Relaxed point defects in TaKW5S12 (Pm)

Each is one defect in a periodic cell, named by the atoms that it adds and removes. Nearby atoms may have rearranged, and its site needn't be the most stable one. Unless it was free, the lattice is the bulk crystal's, which may come from another functional.

One interstitial W atom (K3S36Ta3W16, charge +3, atomic moments summing to 2.6 μB), loosely relaxed in r2SCAN+rVV10:
58
Lattice="6.3993 -8.1496 0 7.9986 0 -8.3076 4.7999 8.1496 8.3077" pbc="T T T"
S 7.997 -1.526 -6.469
S 11.171 -1.525 -6.519
S 14.418 -6.554 -6.44
W 6.398 0.027 -5.56
W 9.612 0.017 -5.56
S 9.587 -1.598 -3.786
S 12.799 -1.605 -3.752
S 6.365 -1.542 -3.751
S 9.608 -6.561 -3.746
S 12.786 1.505 -3.71
S 6.419 1.569 -3.717
S 9.62 1.55 -3.708
W 8.02 -0.034 -2.855
W 11.171 -0.072 -2.841
W 14.397 -0.054 -2.832
W 4.799 0.036 -2.819
S 8.041 -6.508 -0.97
S 11.208 -1.679 -1.014
S 7.965 -1.634 -1.038
S 14.458 -1.598 -0.984
S 4.735 -1.535 -1.003
S 17.59 -1.548 -0.968
S 8.039 1.483 -0.978
S 11.162 1.455 -0.969
S 14.407 1.513 -0.992
S 4.795 1.61 -0.959
K 12.81 4.071 -0.096
Ta 6.405 -8.096 -0.039
W 9.561 -3.018 -0.049
W 9.594 -0.101 -0.048
Ta 12.818 -0.072 -0.007
Ta 6.37 -0.026 -0.024
W 16.004 -0.005 -0.033
W 3.203 0.051 -0.031
K 4.79 -4.086 0.853
K 8.024 4.035 0.918
S 9.606 1.433 1.809
S 15.978 1.548 1.81
S 3.214 1.576 1.827
S 9.626 6.617 1.825
S 9.615 -1.691 1.899
S 6.386 -1.597 1.858
S 12.818 -1.607 1.897
S 6.406 1.517 1.87
S 12.778 1.519 1.851
W 4.781 -0.021 2.746
W 8.007 -0.077 2.764
W 11.2 -0.064 2.775
W 14.41 -0.005 2.756
S 8.012 -1.61 4.609
S 11.227 -1.567 4.644
S 7.985 1.514 4.559
S 11.182 1.548 4.563
S 8.007 6.618 4.601
W 9.595 -0.014 5.483
W 12.815 0.043 5.492
S 9.554 1.572 7.297
S 6.435 6.644 7.332

One interstitial W atom (K3S36Ta3W16, charge +1, atomic moments summing to 4.1 μB), loosely relaxed in r2SCAN+rVV10:
58
Lattice="6.3993 -8.1496 0 7.9986 0 -8.3076 4.7999 8.1496 8.3077" pbc="T T T"
Ta 8.003 0.022 -8.276
S 14.412 -6.534 -6.402
S 11.165 -1.553 -6.435
S 7.995 -1.527 -6.382
W 6.391 0.046 -5.511
W 9.61 0.027 -5.504
S 9.597 -6.583 -3.675
S 12.768 -1.595 -3.66
S 6.397 -1.51 -3.689
S 9.59 -1.545 -3.688
S 12.807 1.529 -3.662
S 6.398 1.585 -3.659
S 9.614 1.581 -3.672
W 14.384 -0.052 -2.764
W 4.794 0.021 -2.758
W 8.011 0.02 -2.77
W 11.193 -0.01 -2.763
K 6.371 -4.084 -1.847
S 8.042 -6.582 -0.919
S 4.751 -1.556 -0.925
S 8.03 -1.58 -0.948
S 11.177 -1.594 -0.943
S 14.435 -1.59 -0.899
S 8.047 1.545 -0.903
S 11.162 1.535 -0.906
S 14.422 1.528 -0.937
S 4.783 1.567 -0.906
S 11.182 6.573 -0.88
W 9.602 -0.05 0.022
W 3.206 0.011 0.046
Ta 6.407 -0.027 0.008
Ta 12.796 -0.032 0.029
W 15.999 -0.01 0.041
K 6.417 4.043 0.082
K 12.847 4.062 0.061
S 6.302 -1.689 1.846
S 9.69 -1.704 1.821
S 12.835 -1.587 1.932
S 6.431 1.475 1.943
S 9.58 1.456 1.891
S 12.779 1.526 1.927
S 3.219 1.566 1.89
S 15.985 1.572 1.861
S 9.621 6.606 1.887
W 7.997 -3.043 2.765
W 8.016 -0.115 2.801
W 11.194 -0.063 2.82
W 4.774 -0.035 2.82
W 14.426 0 2.81
S 8.002 1.46 4.608
S 11.184 1.502 4.629
S 8.023 6.593 4.64
S 8 -1.687 4.728
S 11.222 -1.601 4.67
W 12.817 -0.012 5.546
W 9.608 -0.055 5.56
S 9.555 1.548 7.378
S 6.439 6.6 7.401

One interstitial W atom (K3S36Ta3W16, charge -1, atomic moments summing to 2.4 μB), loosely relaxed in r2SCAN+rVV10:
58
Lattice="6.3993 -8.1496 0 7.9986 0 -8.3076 4.7999 8.1496 8.3077" pbc="T T T"
S 11.198 -1.532 -6.465
S 14.395 -6.573 -6.425
S 8.011 -1.54 -6.414
W 6.384 0.013 -5.534
W 9.627 0.031 -5.537
S 9.618 -6.58 -3.706
S 12.79 -1.566 -3.711
S 6.401 -1.541 -3.705
S 9.606 -1.54 -3.727
S 6.393 1.577 -3.705
S 9.624 1.582 -3.704
S 12.823 1.552 -3.687
W 4.804 0.009 -2.792
W 8.008 0.022 -2.825
W 11.204 -0.003 -2.8
W 14.417 -0.039 -2.812
S 8.039 -6.57 -0.95
S 8.009 -1.563 -1.025
S 11.167 -1.604 -0.983
S 14.437 -1.582 -0.955
S 14.423 1.516 -0.96
S 4.785 1.578 -0.952
S 8.057 1.556 -0.957
S 17.574 -1.587 -0.908
S 4.768 -1.546 -0.946
S 11.176 1.535 -0.938
K 6.461 4.049 -0.105
Ta 6.405 -8.143 -0.008
K 6.429 -4.072 -0.014
W 9.6 -0.052 -0.033
W 3.216 0.032 0.021
Ta 6.412 0.001 -0.017
Ta 12.774 -0.044 -0.005
W 15.999 -0.021 0.017
K 12.842 4.048 0.022
S 9.321 -1.91 1.591
S 15.979 1.546 1.839
S 12.781 -1.687 1.89
S 6.354 -1.573 1.873
S 9.639 1.444 1.853
S 6.449 1.537 1.899
S 12.784 1.509 1.899
S 3.224 1.596 1.855
S 9.598 6.588 1.865
W 8.036 -0.089 2.756
W 11.197 -0.065 2.82
W 4.787 0.012 2.776
W 14.41 -0.009 2.815
W 10.935 -2.793 2.854
S 8.018 -1.634 4.602
S 8.035 1.484 4.578
S 11.195 1.503 4.617
S 8.025 6.57 4.624
S 11.256 -1.747 4.834
W 9.605 -0.064 5.53
W 12.856 0.008 5.524
S 9.556 1.54 7.341
S 6.467 6.611 7.382

One interstitial W atom (K3S36Ta3W16, charge -3, atomic moments summing to 2.2 μB), loosely relaxed in r2SCAN+rVV10:
58
Lattice="6.3993 -8.1496 0 7.9986 0 -8.3076 4.7999 8.1496 8.3077" pbc="T T T"
S 11.209 -1.554 -6.458
S 14.401 -6.586 -6.419
S 8.008 -1.548 -6.425
W 6.386 0.006 -5.526
W 9.635 0.013 -5.54
S 9.61 -6.588 -3.687
S 6.392 -1.562 -3.7
S 9.61 -1.557 -3.721
S 12.794 -1.551 -3.705
S 6.389 1.556 -3.685
S 9.609 1.567 -3.7
S 12.798 1.571 -3.689
W 4.792 -0.013 -2.788
W 8.003 -0.005 -2.813
W 11.195 -0.003 -2.795
W 14.411 -0.004 -2.81
S 8.038 -6.589 -0.964
S 8.02 -1.586 -0.99
S 11.165 -1.605 -0.967
S 14.434 -1.553 -0.961
S 4.777 1.554 -0.95
S 4.769 -1.564 -0.935
S 17.562 -1.556 -0.945
S 8.055 1.54 -0.949
S 11.156 1.535 -0.936
S 14.412 1.545 -0.949
K 12.854 -4.118 -0.158
W 9.599 -0.052 -0.008
W 3.21 0.012 0.03
Ta 6.417 -0.009 -0.002
Ta 12.767 -0.022 0.003
W 15.999 0.005 0.014
K 12.778 4.057 -0.035
K 6.497 -4.076 0.057
S 9.4 -1.941 1.707
S 12.857 -1.732 1.844
S 6.382 -1.553 1.906
S 9.664 1.446 1.871
S 12.781 1.523 1.909
S 3.213 1.599 1.852
S 6.42 1.567 1.883
S 15.99 1.558 1.85
S 9.598 6.602 1.855
W 11.111 -2.893 2.762
W 11.233 -0.091 2.821
W 4.779 0.025 2.775
W 8.023 -0.018 2.807
W 14.41 0.003 2.816
S 8.012 -1.598 4.608
S 11.189 1.519 4.598
S 8.003 1.558 4.597
S 8.001 6.554 4.609
S 11.178 -1.793 4.724
W 9.569 0.001 5.507
W 12.82 -0.003 5.484
S 9.563 1.576 7.357
S 6.445 6.602 7.357
Ta 11.199 0.008 8.289

One interstitial W atom (K3S36Ta3W16, charge -5, atomic moments summing to 0.6 μB), loosely relaxed in r2SCAN+rVV10:
58
Lattice="6.3993 -8.1496 0 7.9986 0 -8.3076 4.7999 8.1496 8.3077" pbc="T T T"
S 14.407 -6.591 -6.427
S 8.013 -1.556 -6.434
S 11.207 -1.603 -6.449
W 9.657 0.008 -5.556
W 6.392 0 -5.515
S 9.601 -6.601 -3.685
S 6.388 -1.58 -3.699
S 9.612 -1.554 -3.721
S 12.797 -1.565 -3.696
S 6.378 1.562 -3.688
S 9.611 1.562 -3.705
S 12.802 1.569 -3.69
W 4.796 -0.021 -2.796
W 7.992 -0.003 -2.838
W 11.203 -0.004 -2.808
W 14.4 -0.009 -2.811
S 8.05 -6.612 -0.982
S 8.041 -1.574 -0.988
S 11.158 -1.599 -0.951
S 14.418 -1.551 -0.955
S 17.561 -1.554 -0.959
S 4.772 -1.57 -0.933
S 4.778 1.541 -0.946
S 8.063 1.529 -0.946
S 11.138 1.533 -0.936
S 14.41 1.547 -0.95
K 6.446 4.025 -0.128
K 12.781 4.065 -0.09
Ta 6.423 -0.016 0.001
Ta 12.756 -0.013 0.026
W 15.996 0.006 0.006
K 6.567 -4.073 0.066
W 3.225 0.004 0.083
W 9.611 -0.044 0.078
S 9.398 -2.018 1.745
S 12.801 -1.735 1.857
S 6.39 -1.553 1.916
S 6.432 1.541 1.893
S 15.985 1.547 1.851
S 3.221 1.631 1.864
S 9.657 1.555 1.874
S 12.78 1.573 1.905
S 9.585 6.604 1.852
W 11.114 -2.914 2.781
W 4.75 0.014 2.783
W 8.102 -0.034 2.774
W 11.21 0.006 2.822
W 14.37 0 2.794
S 8.024 -1.597 4.602
S 8.003 1.544 4.582
S 11.173 1.593 4.604
S 7.987 6.555 4.6
S 11.178 -1.836 4.721
W 12.754 -0.013 5.418
W 9.597 0.012 5.49
S 6.456 6.609 7.336
S 9.569 1.582 7.357
Ta 11.201 0.004 8.28

One interstitial S atom (K3S37Ta3W15, charge +2), loosely relaxed in r2SCAN+rVV10:
58
Lattice="6.3993 -8.1496 0 7.9986 0 -8.3076 4.7999 8.1496 8.3077" pbc="T T T"
S 11.195 -1.606 -6.47
S 14.388 -6.644 -6.416
S 7.993 -1.576 -6.421
W 6.369 -0.036 -5.497
W 9.634 -0.032 -5.529
S 9.606 -6.617 -3.713
S 6.394 -1.603 -3.682
S 9.577 -1.613 -3.718
S 12.778 -1.55 -3.682
S 12.799 1.441 -3.653
S 6.4 1.539 -3.684
S 9.584 1.542 -3.71
W 14.482 -0.075 -2.795
W 4.801 -0.027 -2.806
W 8 -0.035 -2.806
W 11.114 -0.044 -2.766
S 8.044 -6.6 -0.96
S 4.752 -1.587 -0.958
S 8.022 -1.595 -0.954
S 14.422 -1.616 -0.951
S 4.762 1.529 -0.956
S 14.427 1.496 -0.972
S 11.157 -1.617 -0.945
S 17.574 -1.594 -0.945
S 8.025 1.517 -0.946
S 11.154 1.524 -0.942
K 12.831 4.037 -0.143
K 6.367 -4.115 -0.006
W 15.979 -0.053 0.009
W 3.193 -0.025 0.023
Ta 6.388 -0.04 0
W 9.612 -0.044 0.003
Ta 12.781 -0.047 0.019
K 6.373 4.026 0.072
S 3.204 1.542 1.849
S 16.011 1.528 1.832
S 9.609 6.544 1.849
S 6.395 -1.612 1.889
S 9.587 -1.593 1.85
S 12.801 -1.592 1.911
S 6.396 1.519 1.898
S 9.571 1.51 1.851
S 12.799 1.531 1.89
W 4.779 -0.043 2.735
W 7.991 -0.049 2.806
W 11.174 -0.028 2.766
W 14.437 -0.028 2.758
S 8.029 -1.648 4.604
S 11.2 -1.571 4.609
S 7.997 1.537 4.612
S 11.182 1.53 4.609
S 8 6.571 4.601
S 4.879 3.407 4.717
W 9.583 -0.04 5.516
W 12.8 -0.017 5.511
S 6.453 6.557 7.338
S 9.559 1.51 7.363
Ta 4.832 8.118 8.271

One interstitial S atom (K3S37Ta3W15, charge -2), loosely relaxed in r2SCAN+rVV10:
58
Lattice="6.3993 -8.1496 0 7.9986 0 -8.3076 4.7999 8.1496 8.3077" pbc="T T T"
S 11.209 -1.687 -6.498
S 14.402 -6.621 -6.431
S 8.021 -1.555 -6.424
W 9.718 -0.006 -5.616
W 6.357 -0.014 -5.547
S 9.587 1.569 -3.764
S 9.607 -6.604 -3.729
S 6.401 -1.568 -3.715
S 9.598 -1.537 -3.748
S 12.789 -1.533 -3.738
S 6.374 1.551 -3.72
S 12.797 1.574 -3.745
W 4.792 -0.026 -2.83
W 7.982 0.015 -2.822
W 11.19 0.026 -2.833
W 14.415 0.014 -2.828
S 8.046 -6.624 -0.987
S 4.775 -1.588 -0.964
S 14.412 -1.557 -0.988
S 17.564 -1.568 -0.981
S 8.044 -1.535 -0.979
S 11.152 -1.521 -0.992
S 4.742 1.529 -0.983
S 8.007 1.597 -0.985
S 11.167 1.601 -0.997
S 14.438 1.574 -0.988
Ta 6.397 0.004 -0.033
W 9.597 0.049 -0.026
Ta 12.793 0.025 -0.046
W 15.999 0 -0.026
K 12.821 4.088 -0.013
K 12.465 -4.079 0.133
W 3.2 -0.038 0.051
K 6.726 -4.077 0.183
S 9.61 -4.356 1.518
S 9.608 -1.509 1.796
S 3.199 1.623 1.76
S 9.606 1.613 1.812
S 16.005 1.563 1.808
S 9.594 6.577 1.8
S 6.388 -1.526 1.889
S 12.793 -1.533 1.855
S 6.386 1.553 1.879
S 12.811 1.574 1.866
W 4.688 0.003 2.705
W 11.173 0.03 2.742
W 14.431 0 2.74
W 8.052 0.026 2.753
S 11.187 -1.556 4.568
S 8.008 -1.545 4.571
S 8.014 1.573 4.583
S 11.207 1.567 4.597
S 8.004 6.573 4.56
W 9.602 0.008 5.493
W 12.811 -0.017 5.462
S 9.586 1.568 7.343
S 6.438 6.569 7.32
Ta 11.203 -0.017 8.274

K in place of one Ta atom (K4S36Ta2W15, charge +2), relaxed in r2SCAN+rVV10:
57
Lattice="6.3993 -8.1496 0 7.9986 0 -8.3076 4.7999 8.1496 8.3077" pbc="T T T"
S 11.102 -1.534 -6.521
S 14.42 -6.52 -6.089
S 8.017 -1.626 -6.103
W 6.447 0.003 -5.367
W 9.585 -0.007 -5.357
S 9.721 -6.568 -3.819
S 12.736 1.568 -3.753
S 12.743 -1.575 -3.741
S 6.436 -1.589 -3.599
S 9.639 -1.594 -3.586
S 6.437 1.577 -3.588
S 9.635 1.581 -3.586
W 14.312 0.006 -2.859
W 4.851 -0.008 -2.808
W 11.199 -0.003 -2.761
W 8.041 -0.009 -2.726
S 8.316 -6.529 -1.162
S 17.276 -1.608 -1.16
S 4.867 -1.595 -0.985
S 14.299 -1.56 -1.02
S 4.867 1.565 -0.98
S 14.29 1.588 -1.024
S 8.063 -1.586 -0.904
S 11.155 -1.568 -0.915
S 8.056 1.565 -0.905
S 11.146 1.573 -0.92
W 3.315 -0.014 -0.109
W 15.857 0.017 -0.149
K 6.442 -4.203 -0.003
Ta 6.424 -0.016 -0.004
Ta 12.76 0.011 0.009
K 12.742 4.194 -0.007
W 9.602 -0.003 0.052
K 6.408 4.082 0.066
S 9.717 6.647 1.745
S 3.106 1.51 1.783
S 16.123 1.525 1.752
S 6.357 -1.578 1.872
S 9.619 -1.566 1.872
S 12.809 -1.544 1.906
S 6.35 1.547 1.87
S 9.608 1.567 1.866
S 12.808 1.574 1.902
W 4.727 -0.013 2.738
W 7.984 -0.005 2.726
W 14.481 0.011 2.701
W 11.188 0.01 2.8
S 7.897 -1.571 4.511
S 7.891 1.579 4.498
S 8.113 6.573 4.478
S 11.197 -1.508 4.678
S 11.203 1.526 4.68
W 9.427 0.012 5.42
W 12.988 0.002 5.418
S 9.274 1.642 7.141
S 6.696 6.526 7.145
K 11.182 0.018 8.291

K in place of one Ta atom (K4S36Ta2W15, charge -4), relaxed in r2SCAN+rVV10:
57
Lattice="6.3993 -8.1496 0 7.9986 0 -8.3076 4.7999 8.1496 8.3077" pbc="T T T"
S 11.147 -1.525 -6.514
S 14.419 -6.487 -6.163
S 8.018 -1.657 -6.164
W 6.413 0.002 -5.434
W 9.618 0.001 -5.421
S 9.694 -6.581 -3.781
S 12.74 -1.564 -3.728
S 12.74 1.562 -3.73
S 6.427 -1.575 -3.636
S 9.617 -1.576 -3.63
S 6.427 1.576 -3.633
S 9.616 1.577 -3.628
W 4.856 -0.001 -2.789
W 11.175 0.001 -2.755
W 14.328 0.001 -2.843
W 8.026 -0.002 -2.744
S 8.262 -6.496 -1.118
S 17.329 -1.665 -1.118
S 4.848 -1.585 -0.969
S 14.333 -1.571 -1.004
S 4.847 1.58 -0.97
S 14.329 1.578 -1.002
S 8.05 -1.579 -0.917
S 11.154 -1.57 -0.921
S 8.053 1.573 -0.918
S 11.158 1.576 -0.918
W 3.295 -0.001 -0.07
W 15.9 0.003 -0.089
K 6.398 -4.232 -0.045
Ta 6.42 -0.003 -0.013
W 9.601 0 0.034
Ta 12.772 0.003 -0.002
K 6.409 4.085 0.02
K 12.82 4.226 -0.007
S 3.152 1.522 1.794
S 16.073 1.525 1.774
S 9.672 6.63 1.774
S 6.366 -1.577 1.867
S 9.598 -1.557 1.866
S 12.812 -1.559 1.9
S 6.366 1.565 1.874
S 9.593 1.556 1.867
S 12.811 1.569 1.895
W 4.745 -0.004 2.738
W 14.485 0.004 2.721
W 7.966 -0.005 2.752
W 11.189 0.004 2.795
S 7.915 -1.572 4.545
S 7.916 1.568 4.543
S 8.093 6.584 4.525
S 11.196 -1.516 4.642
S 11.194 1.518 4.645
W 9.48 -0.001 5.433
W 12.92 0.002 5.422
S 9.327 1.664 7.185
S 6.659 6.5 7.188
K 11.19 0.003 8.281

K in place of one Ta atom (K4S36Ta2W15, charge +1, atomic moments summing to 0.9 μB), relaxed in r2SCAN+rVV10:
57
Lattice="6.3993 -8.1496 0 7.9986 0 -8.3076 4.7999 8.1496 8.3077" pbc="T T T"
S 11.129 -1.537 -6.517
S 14.421 -6.528 -6.122
S 8.018 -1.617 -6.136
W 6.446 0.002 -5.401
W 9.595 -0.005 -5.388
S 9.721 -6.571 -3.811
S 12.742 -1.573 -3.733
S 12.736 1.568 -3.743
S 6.43 -1.58 -3.613
S 9.634 -1.586 -3.601
S 6.432 1.569 -3.604
S 9.631 1.574 -3.6
W 14.313 0.005 -2.856
W 4.851 -0.008 -2.799
W 11.195 -0.002 -2.758
W 8.037 -0.008 -2.729
S 8.318 -6.523 -1.158
S 17.282 -1.61 -1.151
S 4.866 -1.595 -0.978
S 14.3 -1.556 -1.011
S 4.867 1.567 -0.975
S 14.292 1.582 -1.015
S 8.063 -1.588 -0.91
S 11.152 -1.568 -0.916
S 8.057 1.568 -0.91
S 11.144 1.574 -0.919
W 3.315 -0.012 -0.09
W 15.866 0.015 -0.132
K 6.439 -4.203 -0.006
Ta 6.43 -0.014 -0.01
W 9.6 -0.003 0.048
Ta 12.752 0.01 0.014
K 12.755 4.196 -0.008
K 6.407 4.082 0.056
S 3.133 1.517 1.788
S 16.094 1.527 1.76
S 9.689 6.641 1.753
S 6.361 -1.576 1.871
S 9.615 -1.563 1.873
S 12.803 -1.549 1.91
S 6.355 1.547 1.87
S 9.606 1.564 1.868
S 12.802 1.576 1.906
W 4.733 -0.011 2.744
W 7.983 -0.005 2.732
W 14.474 0.01 2.707
W 11.187 0.009 2.806
S 7.893 -1.571 4.515
S 7.889 1.577 4.504
S 8.115 6.574 4.487
S 11.195 -1.505 4.683
S 11.201 1.52 4.686
W 9.421 0.01 5.432
W 12.991 0.002 5.427
S 6.7 6.521 7.149
S 9.28 1.64 7.15
K 11.195 0.017 8.268

K in place of one Ta atom (K4S36Ta2W15, charge -1, atomic moments summing to 0.9 μB), relaxed in r2SCAN+rVV10:
57
Lattice="6.3993 -8.1496 0 7.9986 0 -8.3076 4.7999 8.1496 8.3077" pbc="T T T"
S 11.128 -1.527 -6.519
S 8.019 -1.617 -6.154
S 14.421 -6.53 -6.148
W 6.425 0.002 -5.434
W 9.589 -0.003 -5.397
S 9.709 -6.58 -3.798
S 12.738 -1.569 -3.73
S 12.735 1.566 -3.738
S 6.425 -1.571 -3.629
S 9.625 -1.582 -3.605
S 6.426 1.565 -3.623
S 9.623 1.577 -3.605
W 14.313 0.004 -2.851
W 4.855 -0.005 -2.791
W 11.187 0.001 -2.756
W 8.032 -0.005 -2.733
S 8.314 -6.507 -1.152
S 17.313 -1.611 -1.125
S 4.87 -1.593 -0.973
S 14.311 -1.554 -1.001
S 4.87 1.573 -0.972
S 14.306 1.574 -1.002
S 8.059 -1.585 -0.912
S 11.151 -1.57 -0.918
S 8.056 1.573 -0.913
S 11.148 1.579 -0.919
W 3.31 -0.009 -0.1
W 15.894 0.01 -0.105
K 6.433 -4.217 -0.019
Ta 6.433 -0.009 -0.008
W 9.601 0 0.04
Ta 12.751 0.009 0.012
K 6.411 4.086 0.043
K 12.797 4.207 -0.008
S 3.134 1.514 1.786
S 16.069 1.533 1.775
S 9.666 6.63 1.77
S 6.359 -1.577 1.87
S 9.602 -1.559 1.869
S 12.8 -1.554 1.906
S 6.355 1.556 1.873
S 9.594 1.561 1.867
S 12.799 1.576 1.903
W 4.733 -0.008 2.741
W 7.971 -0.005 2.739
W 14.471 0.008 2.711
W 11.183 0.007 2.799
S 7.897 -1.568 4.527
S 7.896 1.57 4.521
S 8.106 6.583 4.503
S 11.194 -1.511 4.663
S 11.196 1.521 4.666
W 9.445 0.004 5.446
W 12.958 0.001 5.426
S 9.314 1.625 7.178
S 6.704 6.503 7.153
K 11.231 0.006 8.259

K in place of one W atom (K4S36Ta3W14, charge +1), relaxed in r2SCAN+rVV10:
57
Lattice="6.3993 -8.1496 0 7.9986 0 -8.3076 4.7999 8.1496 8.3077" pbc="T T T"
S 14.534 -6.639 -6.483
S 8.133 -1.505 -6.484
S 11.223 -1.641 -6.07
W 6.449 0.004 -5.608
W 9.671 0.002 -5.33
S 6.506 -1.57 -3.819
S 6.509 1.58 -3.819
S 9.612 -6.627 -3.674
S 9.626 -1.593 -3.572
S 9.628 1.596 -3.571
S 12.82 -1.578 -3.53
S 12.82 1.581 -3.528
W 4.981 0.007 -2.901
W 8.05 0.002 -2.8
W 11.206 0 -2.687
W 14.411 0.002 -2.736
S 7.753 -6.503 -1.207
S 5.031 -1.632 -1.185
S 5.035 1.648 -1.183
S 8.096 -1.575 -0.959
S 17.47 -1.578 -1.004
S 8.1 1.579 -0.959
S 11.178 -1.576 -0.876
S 14.426 -1.566 -0.908
S 11.176 1.576 -0.877
S 14.425 1.572 -0.908
Ta 6.486 0.004 -0.108
K 6.381 -4.074 0.04
K 3.179 0.007 0.031
W 9.607 0 0.033
Ta 12.802 0.002 0.036
W 15.98 0.003 0.02
K 12.787 4.082 0.028
K 6.432 4.075 0.065
S 9.54 -1.57 1.835
S 9.539 1.573 1.834
S 16.02 1.568 1.841
S 9.62 6.59 1.843
S 12.805 -1.556 1.918
S 6.29 -1.511 1.874
S 6.291 1.516 1.876
S 12.803 1.565 1.916
S 3.226 1.648 2.239
W 11.124 0.003 2.724
W 7.958 0.001 2.752
W 14.438 0.005 2.776
W 4.761 0.003 3.006
S 11.081 -1.564 4.505
S 11.079 1.57 4.506
S 7.949 -1.57 4.572
S 7.949 1.574 4.572
S 8.014 6.638 4.633
W 12.641 0.004 5.39
W 9.512 0.002 5.465
S 6.156 6.512 7.101
S 9.47 1.584 7.303
Ta 11.088 0.004 8.147

K in place of one W atom (K4S36Ta3W14, charge -1, atomic moments summing to 1.7 μB), relaxed in r2SCAN+rVV10:
57
Lattice="6.3993 -8.1496 0 7.9986 0 -8.3076 4.7999 8.1496 8.3077" pbc="T T T"
S 14.514 -6.636 -6.49
S 8.115 -1.507 -6.489
S 11.223 -1.622 -6.106
W 6.458 0.004 -5.597
W 9.676 0.004 -5.355
S 6.492 -1.563 -3.798
S 6.495 1.573 -3.799
S 9.609 -6.622 -3.692
S 9.621 -1.583 -3.581
S 9.623 1.588 -3.58
S 12.817 -1.577 -3.545
S 12.818 1.581 -3.542
W 4.942 0.007 -2.895
W 8.046 0.003 -2.788
W 11.208 0.001 -2.688
W 14.403 0.001 -2.73
S 7.755 -6.494 -1.191
S 5.024 -1.647 -1.16
S 5.03 1.665 -1.161
S 8.096 -1.568 -0.951
S 17.469 -1.573 -0.997
S 8.1 1.573 -0.951
S 11.182 -1.579 -0.88
S 14.421 -1.569 -0.905
S 11.181 1.579 -0.88
S 14.421 1.574 -0.904
Ta 6.469 0.004 -0.1
K 6.384 -4.074 0.029
K 3.185 0.012 -0.007
W 9.617 0.001 0.029
Ta 12.8 0.002 0.036
W 15.973 0.002 0.022
K 12.79 4.09 0.027
K 6.43 4.065 0.06
S 9.544 -1.566 1.839
S 9.543 1.569 1.839
S 16.025 1.564 1.848
S 9.626 6.592 1.849
S 12.797 -1.558 1.916
S 6.319 -1.517 1.866
S 6.32 1.521 1.869
S 12.796 1.565 1.914
S 3.226 1.633 2.206
W 11.124 0.003 2.736
W 7.96 0.001 2.762
W 14.434 0.004 2.775
W 4.772 0.003 2.977
S 11.089 -1.566 4.52
S 11.087 1.571 4.52
S 7.947 -1.569 4.582
S 7.948 1.571 4.583
S 8.011 6.632 4.616
W 12.666 0.004 5.384
W 9.515 0.001 5.468
S 6.162 6.504 7.119
S 9.469 1.577 7.31
Ta 11.104 0.004 8.15

K in place of one W atom (K4S36Ta3W14, charge -3), relaxed in r2SCAN+rVV10:
57
Lattice="6.3993 -8.1496 0 7.9986 0 -8.3076 4.7999 8.1496 8.3077" pbc="T T T"
S 10.9 -1.609 -6.676
S 14.265 -6.578 -6.463
S 7.868 -1.58 -6.463
W 9.479 -0.003 -5.659
W 6.329 -0.005 -5.525
S 9.693 -1.518 -3.77
S 9.688 1.516 -3.774
S 9.6 -6.594 -3.695
S 6.405 -1.561 -3.684
S 6.402 1.548 -3.682
S 12.831 -1.63 -3.361
S 12.829 1.644 -3.358
W 8.069 -0.004 -2.858
W 4.791 -0.008 -2.782
W 11.248 0.005 -2.653
W 14.426 0.008 -2.643
S 7.93 -6.583 -1.067
S 8.112 -1.561 -1.037
S 17.521 -1.573 -0.975
S 8.113 1.559 -1.044
S 11.177 -1.573 -0.86
S 4.765 -1.534 -0.924
S 4.758 1.519 -0.928
S 11.178 1.583 -0.859
S 14.461 -1.573 -0.845
S 14.464 1.583 -0.839
K 12.817 -4.1 -0.173
W 3.046 -0.007 -0.11
Ta 6.521 0.001 -0.069
K 6.454 -4.066 -0.034
W 9.648 0.004 0.024
K 12.828 4.081 -0.038
Ta 12.818 0.003 0.055
W 15.992 0.001 0.061
S 2.893 1.604 1.623
S 6.673 -1.634 1.723
S 6.676 1.659 1.71
S 9.684 -1.572 1.835
S 9.691 1.583 1.834
S 12.821 -1.584 1.914
S 12.826 1.579 1.924
S 15.976 1.569 1.879
S 9.576 6.574 1.873
W 8.132 0.011 2.709
K 4.789 0.013 2.773
W 11.219 0.001 2.765
W 14.414 -0.006 2.797
S 11.151 -1.566 4.584
S 7.964 -1.519 4.574
S 7.968 1.535 4.578
S 11.158 1.566 4.587
S 7.997 6.58 4.611
W 9.561 0.004 5.493
W 12.751 -0.005 5.45
S 6.328 6.572 7.241
S 9.527 1.574 7.338
Ta 11.128 -0.003 8.253

K in place of one W atom (K4S36Ta3W14, charge -5), relaxed in r2SCAN+rVV10:
57
Lattice="6.3993 -8.1496 0 7.9986 0 -8.3076 4.7999 8.1496 8.3077" pbc="T T T"
S 10.908 -1.683 -6.675
S 14.284 -6.579 -6.469
S 7.888 -1.586 -6.471
W 9.481 -0.005 -5.663
W 6.346 -0.008 -5.537
S 9.692 -1.512 -3.782
S 9.687 1.508 -3.786
S 9.597 -6.596 -3.695
S 6.415 -1.559 -3.686
S 6.411 1.543 -3.687
S 12.826 -1.659 -3.384
S 12.826 1.675 -3.378
W 8.083 -0.004 -2.852
W 4.793 -0.01 -2.785
W 11.222 0.005 -2.647
W 14.413 0.007 -2.64
S 7.942 -6.569 -1.046
S 8.11 -1.558 -1.021
S 17.526 -1.575 -0.975
S 8.11 1.56 -1.031
S 11.185 -1.583 -0.868
S 14.454 -1.58 -0.854
S 4.776 -1.537 -0.935
S 4.766 1.519 -0.941
S 11.189 1.597 -0.867
S 14.459 1.585 -0.848
K 12.805 -4.114 -0.161
W 3.061 -0.007 -0.137
Ta 6.494 0.003 -0.077
K 6.478 -4.055 0.006
W 9.66 0.007 0.028
Ta 12.815 0.003 0.045
K 12.856 4.082 -0.031
W 15.987 -0.002 0.054
S 2.899 1.676 1.626
S 6.653 -1.643 1.744
S 6.655 1.678 1.73
S 9.67 -1.577 1.832
S 9.681 1.597 1.831
S 12.813 -1.58 1.912
S 12.821 1.574 1.922
S 15.982 1.562 1.877
S 9.581 6.574 1.87
W 8.135 0.016 2.707
K 4.745 0.015 2.763
W 11.201 0.002 2.761
W 14.413 -0.008 2.796
S 11.153 -1.562 4.59
S 7.952 -1.508 4.574
S 7.955 1.529 4.582
S 11.16 1.564 4.595
S 7.993 6.58 4.612
W 9.557 0.005 5.496
W 12.752 -0.004 5.476
S 9.531 1.573 7.342
S 6.342 6.559 7.26
Ta 11.144 -0.005 8.254
